Relaxed structures from a DFT study of the Σ3 (111)[1-10] symmetric tilt grain boundary in CsCl-type IrAl

They can include metastable forms and reference structures, such as a clean host or a free molecule. Learned potentials proposed many of the starting structures, and made any amorphous part.

One form of the boundary (IrAl), relaxed in r2SCAN:
{"group": "P6_3/mmc", "cell": {"a": 4.234, "c": 28.918}, "sites": [["Al", "2a", 0, 0, 0], ["Al", "2d", "1/3", "2/3", 0.75], ["Al", "4e", 0, 0, 0.1822], ["Al", "4f", "1/3", "2/3", 0.1191], ["Al", "4f", "1/3", "2/3", 0.5601], ["Ir", "4e", 0, 0, 0.0888], ["Ir", "4f", "1/3", "2/3", 0.0295], ["Ir", "4f", "1/3", "2/3", 0.2054], ["Ir", "4f", "1/3", "2/3", 0.6473]]}

One form of the boundary (58 Al and 58 Ir atoms), relaxed in r2SCAN:
116
Lattice="4.2336 0 0 0 14.6656 0 0 0 26.1511" pbc="T T T"
Al 2.117 13.329 0.334
Al 0 2.325 0.398
Al 2.117 5.998 0.391
Al 0 9.66 0.417
Ir 0 12.098 1.144
Ir 2.117 1.108 1.213
Ir 0 4.769 1.2
Ir 2.117 8.451 1.241
Al 2.117 3.545 2.128
Al 0 7.225 2.125
Al 2.117 10.87 2.116
Al 0 14.556 2.068
Ir 2.117 13.331 2.846
Ir 0 2.317 2.947
Ir 2.117 6.008 2.923
Ir 0 9.646 2.958
Al 0 12.085 3.649
Al 0 4.767 3.722
Al 2.117 1.088 3.943
Al 2.117 8.494 3.972
Ir 0 7.232 4.643
Ir 0 14.517 4.572
Ir 2.117 3.476 4.683
Ir 2.117 10.908 4.657
Al 0 2.182 5.715
Al 0 9.635 5.935
Ir 0 12.215 6.035
Ir 0 4.848 6.14
Al 2.117 6.507 6.075
Al 2.117 13.674 6.083
Al 2.117 3.908 7.18
Ir 0 0.074 7.394
Ir 0 7.425 7.46
Ir 2.117 11.112 7.461
Al 2.117 1.215 8.133
Al 2.117 8.693 8.117
Al 0 12.295 8.413
Al 0 5.113 8.485
Ir 0 2.602 8.985
Ir 2.117 6.235 9.231
Ir 0 9.854 9.151
Ir 2.117 13.536 9.189
Al 0 0.13 9.928
Al 2.117 3.779 9.959
Al 0 7.487 10.008
Al 2.117 11.071 9.976
Ir 2.117 1.35 10.801
Ir 0 4.992 10.92
Ir 2.117 8.678 10.892
Ir 0 12.328 10.908
Al 0 2.55 11.623
Al 2.117 6.236 11.75
Al 0 9.889 11.695
Al 2.117 13.556 11.712
Ir 0 0.125 12.541
Ir 2.117 3.772 12.56
Ir 0 7.44 12.602
Ir 2.117 11.12 12.596
Al 2.117 1.336 13.41
Al 0 5.006 13.492
Al 2.117 8.668 13.467
Al 0 12.341 13.474
Ir 0 2.568 14.22
Ir 2.117 6.214 14.317
Ir 0 9.896 14.275
Ir 2.117 13.558 14.289
Al 0 0.109 15.143
Al 2.117 3.795 15.192
Al 0 7.44 15.2
Al 2.117 11.121 15.204
Ir 2.117 1.334 15.922
Ir 0 5.019 16.034
Ir 2.117 8.657 15.999
Ir 0 12.349 16.022
Al 0 2.58 16.725
Al 0 9.899 16.798
Al 2.117 6.171 17.048
Al 2.117 13.578 17.018
Ir 0 0.149 17.648
Ir 2.117 3.757 17.732
Ir 0 7.434 17.719
Ir 2.117 11.189 17.759
Al 0 12.483 18.79
Al 0 5.03 19.01
Ir 0 2.45 19.111
Al 2.117 0.992 19.158
Al 2.117 8.159 19.151
Ir 0 9.817 19.216
Al 2.117 10.757 20.255
Ir 2.117 3.554 20.536
Ir 0 7.241 20.535
Ir 0 14.591 20.47
Al 2.117 5.972 21.192
Al 2.117 13.45 21.209
Al 0 2.371 21.489
Al 0 9.553 21.56
Ir 0 12.063 22.061
Ir 0 4.811 22.226
Ir 2.117 1.129 22.265
Ir 2.117 8.431 22.306
Al 2.117 10.887 23.035
Al 0 14.536 23.003
Al 2.117 3.595 23.052
Al 0 7.179 23.084
Ir 2.117 13.316 23.876
Ir 0 2.338 23.984
Ir 2.117 5.988 23.967
Ir 0 9.673 23.996
Al 0 12.115 24.699
Al 2.117 1.109 24.787
Al 0 4.777 24.77
Al 2.117 8.43 24.826
Ir 2.117 10.894 25.635
Ir 0 14.54 25.616
Ir 2.117 3.546 25.671
Ir 0 7.225 25.678

One form of the boundary (86 Al and 86 Ir atoms), relaxed in r2SCAN:
172
Lattice="12.7008 0 0 0 7.3328 0 0 0 25.9388" pbc="T T T"
Al 3.139 0.575 0.268
Al 7.39 0.579 0.269
Al 11.626 0.597 0.301
Al 1.023 4.263 0.279
Al 5.26 4.262 0.282
Al 9.521 4.263 0.31
Ir 3.132 3.022 1.072
Ir 7.392 3.029 1.06
Ir 11.629 3.031 1.137
Ir 1.027 6.712 1.123
Ir 5.263 6.699 1.102
Ir 9.518 6.712 1.121
Al 1.016 1.807 2.043
Al 5.26 1.789 1.996
Al 9.53 1.806 2.015
Al 3.126 5.482 1.981
Al 7.399 5.49 1.99
Al 11.622 5.494 2.017
Ir 3.136 0.57 2.827
Ir 7.396 0.584 2.797
Ir 1.012 4.261 2.828
Ir 5.261 4.264 2.775
Ir 9.517 4.262 2.811
Ir 11.628 0.595 2.875
Al 7.375 3.035 3.522
Al 3.142 3.009 3.557
Al 5.291 6.712 3.804
Al 9.491 6.722 3.842
Al 11.615 3.017 3.906
Al 1.036 6.734 3.888
Ir 5.281 1.789 4.501
Ir 9.473 1.822 4.531
Ir 3.157 5.468 4.487
Ir 7.389 5.492 4.502
Ir 11.598 5.471 4.523
Ir 0.995 1.803 4.637
Al 3.377 0.43 5.749
Al 11.51 0.582 5.761
Al 1.004 4.51 5.764
Al 7.334 0.453 5.858
Ir 3.19 3.056 5.937
Ir 7.403 3.062 5.882
Al 9.611 4.407 5.899
Al 5.301 4.53 5.87
Al 1.203 1.903 7.107
Ir 9.534 1.872 7.215
Ir 11.665 5.497 7.226
Ir 5.322 1.875 7.292
Ir 3.239 5.532 7.261
Ir 7.417 5.526 7.267
Al 5.319 6.782 7.947
Al 9.552 6.765 7.895
Al 11.561 3.115 7.982
Al 1.088 6.609 8.004
Al 7.429 3.072 8.246
Al 3.304 3.133 8.284
Ir 11.761 0.672 8.817
Ir 3.112 0.646 8.892
Ir 1.055 4.197 8.917
Ir 7.448 0.627 8.963
Ir 5.34 4.336 9.028
Ir 9.544 4.324 8.971
Al 9.581 1.837 9.738
Al 11.671 5.541 9.746
Al 1.072 1.832 9.819
Al 5.312 1.826 9.781
Al 3.18 5.544 9.775
Al 7.452 5.554 9.79
Ir 11.669 3.064 10.641
Ir 1.069 6.737 10.647
Ir 9.572 6.757 10.641
Ir 3.181 3.067 10.72
Ir 7.441 3.078 10.713
Ir 5.312 6.753 10.664
Al 3.193 0.616 11.488
Al 7.441 0.629 11.498
Al 11.668 0.63 11.468
Al 1.065 4.3 11.503
Al 5.315 4.309 11.505
Al 9.566 4.308 11.481
Ir 1.075 1.848 12.392
Ir 5.304 1.856 12.372
Ir 9.565 1.858 12.359
Ir 3.181 5.519 12.369
Ir 7.444 5.523 12.375
Ir 11.672 5.519 12.36
Al 11.678 3.07 13.248
Al 5.311 6.754 13.238
Al 9.562 6.758 13.238
Al 3.18 3.07 13.28
Al 7.441 3.07 13.252
Al 1.074 6.735 13.27
Ir 5.308 4.304 14.029
Ir 9.568 4.31 14.041
Ir 3.183 0.621 14.091
Ir 7.438 0.633 14.072
Ir 11.674 0.621 14.092
Ir 1.072 4.302 14.107
Al 1.079 1.838 14.986
Al 5.302 1.842 14.96
Al 9.574 1.851 14.95
Al 3.171 5.527 14.984
Al 7.44 5.544 14.966
Al 11.685 5.526 15.012
Ir 7.44 3.068 15.744
Ir 3.184 3.071 15.781
Ir 11.689 3.071 15.798
Ir 1.073 6.738 15.845
Ir 5.305 6.749 15.766
Ir 9.565 6.763 15.796
Al 5.325 4.298 16.491
Al 9.559 4.324 16.526
Al 3.21 0.611 16.812
Al 7.41 0.621 16.773
Al 11.664 0.599 16.858
Al 1.086 4.316 16.876
Ir 5.312 1.841 17.471
Ir 1.103 1.861 17.493
Ir 9.544 1.865 17.456
Ir 3.227 5.511 17.501
Ir 7.42 5.544 17.471
Ir 11.706 5.53 17.606
Al 11.697 2.823 18.734
Al 1.191 6.751 18.731
Al 9.324 6.903 18.718
Al 7.4 2.803 18.84
Al 5.367 6.879 18.828
Al 3.089 2.926 18.869
Ir 5.297 4.271 18.852
Ir 9.511 4.277 18.906
Al 11.497 5.43 20.076
Ir 1.035 1.836 20.195
Ir 5.283 1.807 20.236
Ir 9.461 1.801 20.231
Ir 3.167 5.46 20.184
Ir 7.379 5.458 20.261
Al 3.149 0.568 20.864
Al 7.381 0.551 20.916
Al 11.612 0.724 20.973
Al 1.139 4.218 20.951
Al 5.272 4.26 21.215
Al 9.397 4.2 21.254
Ir 0.94 6.661 21.786
Ir 3.156 3.009 21.94
Ir 11.646 3.135 21.886
Ir 5.252 6.706 21.933
Ir 9.589 6.686 21.861
Ir 7.361 2.996 21.997
Al 1.03 1.792 22.715
Al 9.521 1.789 22.745
Al 3.12 5.496 22.707
Al 7.388 5.507 22.75
Al 5.248 1.778 22.759
Al 11.629 5.5 22.788
Ir 3.129 0.576 23.61
Ir 7.389 0.58 23.633
Ir 11.632 0.595 23.617
Ir 1.032 4.269 23.611
Ir 5.26 4.255 23.683
Ir 9.52 4.266 23.689
Al 1.032 6.703 24.437
Al 3.135 3.025 24.45
Al 7.386 3.023 24.474
Al 11.635 3.033 24.473
Al 5.26 6.704 24.467
Al 9.508 6.717 24.457
Ir 1.029 1.814 25.329
Ir 5.257 1.81 25.345
Ir 9.519 1.814 25.338
Ir 3.135 5.475 25.328
Ir 7.397 5.477 25.341
Ir 11.626 5.485 25.361

One form of the boundary (IrAl), relaxed in r2SCAN:
{"group": "P6_3/mmc", "cell": {"a": 4.234, "c": 28.381}, "sites": [["Al", "4e", 0, 0, 0.0919], ["Al", "4f", "1/3", "2/3", 0.0299], ["Al", "4f", "1/3", "2/3", 0.2074], ["Al", "4f", "1/3", "2/3", 0.6547], ["Ir", "2a", 0, 0, 0], ["Ir", "2d", "1/3", "2/3", 0.75], ["Ir", "4e", 0, 0, 0.1819], ["Ir", "4f", "1/3", "2/3", 0.1203], ["Ir", "4f", "1/3", "2/3", 0.5609]]}

One form of the boundary (30 Al and 30 Ir atoms), relaxed in r2SCAN:
60
Lattice="6.3504 -3.6664 0 2.1168 3.6664 0 0 0 26.8729" pbc="T T T"
Ir 1.016 -0.587 0.423
Ir 5.256 -0.59 0.415
Al 3.138 -1.812 1.297
Al 7.367 -1.809 1.33
Ir 3.142 0.63 2.137
Ir 5.248 -3.03 2.153
Al 1.017 -0.587 2.987
Al 5.258 -0.591 2.998
Ir 3.139 -1.812 3.832
Ir 7.373 -1.812 3.854
Al 3.108 0.65 4.894
Al 5.282 -3.05 4.989
Ir 1.03 -0.595 5.451
Ir 5.247 -0.585 5.487
Al 3.126 -1.805 6.484
Ir 1.069 1.827 7.032
Al 5.369 -0.656 7.902
Al 1.017 -0.587 7.877
Ir 3.216 0.587 8.715
Ir 5.295 -3.057 8.78
Al 3.198 -1.846 9.479
Al 1.095 1.812 9.534
Ir 1.108 -0.64 10.46
Ir 5.316 -0.625 10.452
Al 5.328 -3.076 11.27
Al 3.214 0.589 11.254
Ir 3.216 -1.857 12.15
Ir 1.094 1.812 12.152
Al 1.098 -0.634 13.027
Al 5.33 -0.633 13.014
Ir 5.334 -3.08 13.859
Ir 3.212 0.59 13.851
Al 3.212 -1.854 14.734
Al 1.1 1.809 14.766
Ir 1.103 -0.637 15.59
Ir 5.325 -0.63 15.574
Al 5.333 -3.079 16.424
Al 3.209 0.591 16.434
Ir 3.211 -1.854 17.268
Ir 1.095 1.812 17.291
Al 5.359 -0.65 18.33
Al 1.068 -0.617 18.425
Ir 5.32 -3.072 18.888
Ir 3.221 0.585 18.924
Al 3.224 -1.861 19.92
Ir 7.398 -1.827 20.469
Al 5.333 -3.079 21.313
Al 3.098 0.656 21.339
Ir 1.056 -0.61 22.216
Ir 5.251 -0.587 22.151
Al 3.153 -1.82 22.916
Al 7.372 -1.812 22.971
Ir 5.242 -3.026 23.896
Ir 3.152 0.625 23.888
Al 1.023 -0.59 24.706
Al 5.253 -0.589 24.69
Ir 3.135 -1.81 25.586
Ir 7.373 -1.812 25.588
Al 5.253 -3.033 26.463
Al 3.137 0.633 26.451

The boundary's supercell (64 Al and 64 Ir atoms), relaxed in r2SCAN:
128
Lattice="8.4672 0 0 4.2336 7.3328 0 0 0 28.9184" pbc="T T T"
Ir 3.175 3.056 0.478
Ir 7.409 3.056 0.478
Ir 5.292 6.723 0.478
Ir 9.525 6.722 0.478
Al 1.058 1.834 1.331
Al 5.292 1.834 1.331
Al 7.408 5.501 1.331
Al 11.642 5.5 1.331
Ir 3.175 0.612 2.184
Ir 7.408 0.612 2.184
Ir 5.292 4.278 2.184
Ir 9.525 4.278 2.184
Al 3.175 3.056 3.07
Al 7.408 3.056 3.07
Al 5.292 6.723 3.07
Al 9.525 6.722 3.07
Ir 5.292 1.834 3.9
Ir 9.525 1.834 3.9
Ir 7.408 5.5 3.9
Ir 11.642 5.501 3.9
Al 3.175 0.612 4.777
Al 7.409 0.612 4.777
Al 5.292 4.278 4.777
Al 9.525 4.278 4.777
Ir 3.175 3.056 5.593
Ir 7.409 3.057 5.593
Ir 5.292 6.723 5.592
Ir 9.525 6.722 5.592
Al 1.058 1.834 6.601
Al 5.292 1.834 6.601
Al 3.175 5.5 6.601
Al 7.409 5.501 6.601
Ir 3.175 0.612 7.279
Ir 7.408 0.612 7.278
Ir 5.292 4.278 7.279
Ir 9.525 4.278 7.279
Al 3.175 3.056 8.561
Al 7.408 3.054 8.561
Al 5.29 6.722 8.56
Al 9.527 6.723 8.56
Ir 3.175 0.611 9.842
Ir 7.409 0.611 9.843
Ir 5.292 4.277 9.842
Ir 9.526 4.277 9.842
Al 1.059 1.833 10.52
Al 5.292 1.833 10.52
Al 3.175 5.499 10.52
Al 7.409 5.499 10.52
Ir 3.175 3.055 11.529
Ir 7.409 3.055 11.529
Ir 5.293 6.721 11.529
Ir 9.525 6.721 11.529
Al 3.175 0.61 12.344
Al 7.409 0.611 12.344
Al 5.292 4.277 12.344
Al 9.526 4.277 12.344
Ir 1.059 1.832 13.221
Ir 5.292 1.832 13.221
Ir 3.176 5.499 13.221
Ir 7.409 5.499 13.221
Al 3.176 3.055 14.051
Al 7.409 3.055 14.051
Al 5.292 6.721 14.051
Al 9.526 6.721 14.051
Ir 3.176 0.61 14.937
Ir 7.409 0.61 14.937
Ir 5.292 4.277 14.937
Ir 9.526 4.277 14.937
Al 1.059 1.832 15.79
Al 5.292 1.832 15.79
Al 3.176 5.499 15.79
Al 7.409 5.499 15.79
Ir 3.176 3.055 16.643
Ir 7.409 3.055 16.643
Ir 5.292 6.721 16.643
Ir 9.526 6.721 16.643
Al 3.175 0.61 17.529
Al 7.409 0.61 17.529
Al 5.292 4.277 17.529
Al 9.526 4.277 17.529
Ir 1.059 1.832 18.359
Ir 5.292 1.832 18.359
Ir 3.176 5.499 18.359
Ir 7.409 5.499 18.359
Al 3.176 3.055 19.236
Al 7.409 3.054 19.236
Al 5.292 6.721 19.236
Al 9.526 6.721 19.236
Ir 3.176 0.61 20.052
Ir 7.409 0.61 20.052
Ir 5.292 4.276 20.052
Ir 9.526 4.277 20.052
Al 1.059 1.832 21.06
Al 5.292 1.832 21.061
Al 3.176 5.499 21.06
Al 7.409 5.499 21.06
Ir 3.175 3.055 21.738
Ir 7.409 3.055 21.738
Ir 5.292 6.721 21.738
Ir 9.526 6.721 21.739
Al 3.174 0.61 23.02
Al 7.41 0.611 23.019
Al 5.292 4.279 23.02
Al 9.525 4.277 23.02
Ir 3.175 3.056 24.301
Ir 7.409 3.056 24.301
Ir 5.292 6.722 24.302
Ir 9.525 6.722 24.301
Al 1.058 1.834 24.979
Al 5.292 1.834 24.979
Al 3.175 5.5 24.979
Al 7.409 5.5 24.979
Ir 3.175 0.612 25.988
Ir 7.408 0.612 25.988
Ir 5.292 4.278 25.988
Ir 9.525 4.278 25.988
Al 3.175 3.056 26.804
Al 7.409 3.056 26.804
Al 5.292 6.722 26.803
Al 9.525 6.722 26.804
Ir 1.058 1.834 27.68
Ir 5.292 1.834 27.681
Ir 3.175 5.5 27.68
Ir 7.408 5.5 27.68
Al 3.175 0.612 28.51
Al 7.408 0.612 28.51
Al 5.292 4.278 28.51
Al 9.525 4.278 28.51

The cleaved cell (16 Al and 16 Ir atoms), relaxed in r2SCAN with forces of up to 0.11 eV/Å left:
32
Lattice="4.2336 0 0 2.1168 3.6664 0 0 0 41.9184" pbc="T T F"
Ir 3.172 0.617 7.401
Al 5.289 1.839 7.977
Ir 3.172 3.061 8.96
Al 3.172 0.617 9.79
Ir 5.289 1.839 10.668
Al 3.172 3.061 11.476
Ir 3.172 0.617 12.386
Al 5.289 1.839 13.23
Ir 3.172 3.061 14.083
Al 3.172 0.617 14.968
Ir 5.289 1.839 15.797
Al 3.172 3.061 16.67
Ir 3.172 0.617 17.486
Al 5.289 1.839 18.499
Ir 3.172 3.061 19.16
Al 3.172 0.617 20.464
Ir 3.172 3.061 21.743
Al 5.289 1.839 22.42
Ir 3.172 0.617 23.419
Al 3.172 3.061 24.238
Ir 5.289 1.839 25.109
Al 3.172 0.617 25.947
Ir 3.172 3.061 26.821
Al 5.289 1.839 27.69
Ir 3.172 0.617 28.528
Al 3.172 3.061 29.407
Ir 5.289 1.839 30.244
Al 3.172 0.617 31.157
Ir 3.172 3.061 31.914
Al 5.289 1.839 33.052
Ir 3.172 0.617 33.646
Al 3.172 3.061 34.517
